Relaxed surfaces of NiPdSi (P-62m)

Miller indices refer to the conventional cell with roughly a = 6.1 Å, c = 3.5 Å. A slab's termination, or an adsorbate's site, needn't be the most stable one. Unless it was free, the lattice is the bulk crystal's, which may come from another functional.

A (11-21) slab (12 Ni, 12 Pd and 12 Si atoms), relaxed in RPBE with the first 18 atoms held:
36
Lattice="7.1278 0 0 -0.9065 7.0699 0 0 0 22.4402" pbc="T T F"
Ni 1.094 1.243 9.486
Si 2.657 3.02 9.471
Pd 5.503 6.253 9.933
Ni 4.899 3.517 10.047
Ni 2.866 5.306 10.047
Pd 3.731 0.992 10.406
Pd 0.51 3.827 10.406
Si 6.221 1.67 10.637
Si 0.865 6.383 10.637
Ni 2.866 3.256 11.817
Si 4.429 5.033 11.803
Pd 1.053 1.197 12.265
Ni 5.544 0.249 12.379
Ni -0.458 5.53 12.379
Pd 5.503 3.006 12.738
Pd 2.281 5.84 12.738
Si 3.543 1.327 12.969
Si 0.865 3.683 12.969
Si 0.843 0.958 7.193
Ni 5.557 6.315 7.266
Pd 3.744 4.254 7.668
Ni 3.039 1.471 7.76
Ni 1.072 3.202 7.76
Pd 5.805 1.763 8.139
Pd 1.011 5.982 8.139
Si 6.191 4.29 8.158
Si 3.468 6.686 8.158
Ni 4.64 5.273 14.22
Si 6.197 7.043 14.244
Ni 2.199 0.513 14.681
Ni 0.229 2.246 14.681
Pd 2.831 3.217 14.65
Pd 4.91 0.869 14.982
Pd 0.237 4.98 14.982
Si 5.37 3.303 15.221
Si 2.593 5.746 15.221

A (11-21) slab (12 Ni, 12 Pd and 12 Si atoms), relaxed in RPBE with the first 18 atoms held:
36
Lattice="7.1278 0 0 -0.9065 7.0699 0 0 0 22.4402" pbc="T T F"
Si 0.843 0.958 5.943
Ni 5.557 6.315 6.016
Pd 3.744 4.254 6.418
Ni 3.039 1.471 6.51
Ni 1.072 3.202 6.51
Pd 5.805 1.763 6.889
Si 6.191 4.29 6.908
Pd 1.011 5.982 6.889
Si 3.468 6.686 6.908
Ni 1.094 1.243 8.236
Si 2.657 3.02 8.221
Pd 5.503 6.253 8.683
Ni 4.899 3.517 8.797
Ni 2.866 5.306 8.797
Pd 3.731 0.992 9.156
Pd 0.51 3.827 9.156
Si 6.221 1.67 9.387
Si 0.865 6.383 9.387
Si 4.461 5.069 10.539
Ni 2.895 3.29 10.6
Pd 1.075 1.221 11.011
Ni 5.578 0.272 11.156
Ni -0.439 5.567 11.156
Pd 5.574 3.041 11.397
Pd 2.308 5.915 11.397
Si 3.558 1.4 11.793
Si 0.936 3.707 11.793
Ni 4.622 5.253 12.944
Si 6.193 7.038 13.015
Ni 2.192 0.487 13.43
Ni 0.204 2.236 13.43
Pd 2.819 3.204 13.498
Pd 4.904 0.83 13.763
Pd 0.2 4.97 13.763
Si 5.335 3.267 13.917
Si 2.562 5.707 13.917

A (11-21) slab (12 Ni, 12 Pd and 12 Si atoms), relaxed in RPBE with the first 18 atoms held:
36
Lattice="7.1278 0 0 -0.9065 7.0699 0 0 0 22.4402" pbc="T T F"
Si 5.37 3.303 5.969
Si 2.593 5.746 5.969
Pd 4.91 0.869 6.208
Pd 0.237 4.98 6.208
Ni 2.199 0.513 6.51
Ni 0.229 2.246 6.51
Pd 2.831 3.217 6.54
Si 6.197 7.043 6.946
Ni 4.64 5.273 6.971
Si 3.543 1.327 8.221
Si 0.865 3.683 8.221
Pd 5.503 3.006 8.452
Pd 2.281 5.84 8.452
Ni 5.544 0.249 8.811
Ni -0.458 5.53 8.811
Pd 1.053 1.197 8.925
Ni 2.866 3.256 9.373
Si 4.429 5.033 9.387
Si 6.186 1.645 10.575
Si 0.845 6.345 10.575
Pd 3.725 0.959 10.771
Pd 0.477 3.817 10.771
Ni 4.892 3.501 11.152
Ni 2.85 5.297 11.152
Pd 5.489 6.238 11.228
Ni 1.069 1.215 11.66
Si 2.646 3.007 11.729
Si 6.17 4.267 13.038
Si 3.448 6.662 13.038
Pd 5.781 1.742 13.058
Pd 0.992 5.956 13.058
Ni 3.015 1.445 13.417
Ni 1.05 3.174 13.417
Pd 3.724 4.232 13.531
Ni 5.536 6.292 13.912
Si 0.822 0.934 13.972

A (11-21) slab with H2O added as an adsorbate (2 H, 12 Ni, 1 O, 12 Pd and 12 Si atoms), relaxed in RPBE with the first 18 atoms held:
39
Lattice="7.1278 0 0 -0.9065 7.0699 0 0 0 22.4402" pbc="T T F"
Si 5.37 3.303 5.969
Si 2.593 5.746 5.969
Pd 4.91 0.869 6.208
Pd 0.237 4.98 6.208
Ni 2.199 0.513 6.51
Ni 0.229 2.246 6.51
Pd 2.831 3.217 6.54
Si 6.197 7.043 6.946
Ni 4.64 5.273 6.971
Si 3.543 1.327 8.221
Si 0.865 3.683 8.221
Pd 5.503 3.006 8.452
Pd 2.281 5.84 8.452
Ni 5.544 0.249 8.811
Ni -0.458 5.53 8.811
Pd 1.053 1.197 8.925
Ni 2.866 3.256 9.373
Si 4.429 5.033 9.387
Si 6.192 1.651 10.562
Si 0.849 6.351 10.561
Pd 3.729 0.962 10.765
Pd 0.479 3.823 10.768
Ni 4.897 3.502 11.137
Ni 2.85 5.3 11.135
Pd 5.482 6.229 11.301
Ni 1.074 1.222 11.643
Si 2.646 3.007 11.712
Si 6.173 4.277 13.024
Si 3.458 6.669 13.002
Pd 5.792 1.752 13.056
Pd 0.996 5.966 13.052
Ni 3.027 1.448 13.406
Ni 1.055 3.185 13.407
Pd 3.719 4.227 13.503
Si 0.831 0.941 13.94
Ni 5.52 6.277 14.032
H 4.586 5.237 16.246
O 5.085 6.073 16.193
H 4.414 6.762 16.345

A (11-21) slab with H2O added as an adsorbate (2 H, 12 Ni, 1 O, 12 Pd and 12 Si atoms), relaxed in RPBE with the first 18 atoms held:
39
Lattice="7.1278 0 0 -0.9065 7.0699 0 0 0 22.4402" pbc="T T F"
Si 0.843 0.958 5.943
Ni 5.557 6.315 6.016
Pd 3.744 4.254 6.418
Ni 3.039 1.471 6.51
Ni 1.072 3.202 6.51
Pd 5.805 1.763 6.889
Si 6.191 4.29 6.908
Pd 1.011 5.982 6.889
Si 3.468 6.686 6.908
Ni 1.094 1.243 8.236
Si 2.657 3.02 8.221
Pd 5.503 6.253 8.683
Ni 4.899 3.517 8.797
Ni 2.866 5.306 8.797
Pd 3.731 0.992 9.156
Pd 0.51 3.827 9.156
Si 6.221 1.67 9.387
Si 0.865 6.383 9.387
Si 4.458 5.067 10.542
Ni 2.894 3.288 10.593
Pd 1.074 1.219 11.012
Ni 5.577 0.269 11.155
Ni -0.442 5.566 11.154
Pd 5.572 3.039 11.399
Pd 2.305 5.914 11.401
Si 3.557 1.399 11.788
Si 0.935 3.706 11.786
Ni 4.635 5.265 12.945
Si 6.203 7.047 13.008
Ni 2.2 0.503 13.439
Ni 0.217 2.246 13.435
Pd 2.831 3.219 13.484
Pd 4.915 0.851 13.757
Pd 0.223 4.982 13.755
Si 5.352 3.286 13.923
Si 2.582 5.728 13.925
H 1.474 3.1 16.632
O 1.65 3.534 17.483
H 1.807 2.795 18.092

A (11-21) slab with NH3 added as an adsorbate (3 H, 1 N, 12 Ni, 12 Pd and 12 Si atoms), relaxed in RPBE with the first 18 atoms held:
40
Lattice="7.1278 0 0 -0.9065 7.0699 0 0 0 22.4402" pbc="T T F"
Si 5.37 3.303 5.969
Si 2.593 5.746 5.969
Pd 4.91 0.869 6.208
Pd 0.237 4.98 6.208
Ni 2.199 0.513 6.51
Ni 0.229 2.246 6.51
Pd 2.831 3.217 6.54
Si 6.197 7.043 6.946
Ni 4.64 5.273 6.971
Si 3.543 1.327 8.221
Si 0.865 3.683 8.221
Pd 5.503 3.006 8.452
Pd 2.281 5.84 8.452
Ni 5.544 0.249 8.811
Ni -0.458 5.53 8.811
Pd 1.053 1.197 8.925
Ni 2.866 3.256 9.373
Si 4.429 5.033 9.387
Si 6.19 1.649 10.559
Si 0.848 6.349 10.559
Pd 3.726 0.96 10.763
Pd 0.479 3.817 10.763
Ni 4.893 3.498 11.133
Ni 2.847 5.298 11.133
Pd 5.476 6.223 11.325
Ni 1.071 1.217 11.639
Si 2.643 3.003 11.708
Si 6.174 4.274 13.006
Si 3.454 6.668 13.006
Pd 5.792 1.747 13.051
Pd 0.997 5.967 13.051
Ni 3.026 1.448 13.405
Ni 1.052 3.185 13.405
Pd 3.714 4.221 13.494
Si 0.829 0.942 13.934
Ni 5.513 6.264 14.057
N 5.256 5.973 16.082
H 4.594 5.22 16.28
H 6.146 5.732 16.522
H 4.903 6.825 16.522

A (11-21) slab with NH3 added as an adsorbate (3 H, 1 N, 12 Ni, 12 Pd and 12 Si atoms), relaxed in RPBE with the first 18 atoms held:
40
Lattice="7.1278 0 0 -0.9065 7.0699 0 0 0 22.4402" pbc="T T F"
Si 0.843 0.958 5.943
Ni 5.557 6.315 6.016
Pd 3.744 4.254 6.418
Ni 3.039 1.471 6.51
Ni 1.072 3.202 6.51
Pd 5.805 1.763 6.889
Si 6.191 4.29 6.908
Pd 1.011 5.982 6.889
Si 3.468 6.686 6.908
Ni 1.094 1.243 8.236
Si 2.657 3.02 8.221
Pd 5.503 6.253 8.683
Ni 4.899 3.517 8.797
Ni 2.866 5.306 8.797
Pd 3.731 0.992 9.156
Pd 0.51 3.827 9.156
Si 6.221 1.67 9.387
Si 0.865 6.383 9.387
Ni 2.893 3.286 10.575
Si 4.459 5.06 10.552
Pd 1.078 1.23 11.024
Ni 5.58 0.262 11.143
Ni -0.448 5.577 11.14
Pd 5.572 3.027 11.408
Pd 2.31 5.912 11.415
Si 3.561 1.399 11.773
Si 0.932 3.714 11.759
Si -0.004 0.023 13.013
Ni 4.675 5.305 12.971
Pd 2.874 3.246 13.449
Ni 2.219 0.555 13.458
Ni 0.231 2.301 13.46
Pd 0.287 5.034 13.718
Pd 4.938 0.93 13.752
Si 2.631 5.791 13.936
Si 5.387 3.369 14.054
N 5.229 3.686 16.12
H 4.988 4.668 16.289
H 4.491 3.088 16.503
H 6.117 3.474 16.583
